Relaxed point defects in ThAl2 (P6/mmm)

Each is one defect in a periodic cell, named by the atoms that it adds and removes. Nearby atoms may have rearranged, and its site needn't be the most stable one. Unless it was free, the lattice is the bulk crystal's, which may come from another functional.

One interstitial H atom (Al6HTh3), relaxed in r2SCAN with the lattice free:
10
Lattice="6.6429 -3.8353 0 -13.2858 0 0 -17.7143 0 -4.1205" pbc="T T T"
Al -11.144 -1.248 -2.206
Al -17.795 -2.513 -2.107
Al -13.365 -2.54 -2.107
Al -8.913 -2.526 -2.107
Al -20.001 -1.248 -2.096
Al -15.572 -1.248 -1.971
H -11.144 -1.248 -0.188
Th 2.14 -3.735 -0.035
Th -13.296 -0.003 -0.035
Th -8.989 -0.007 -0.035
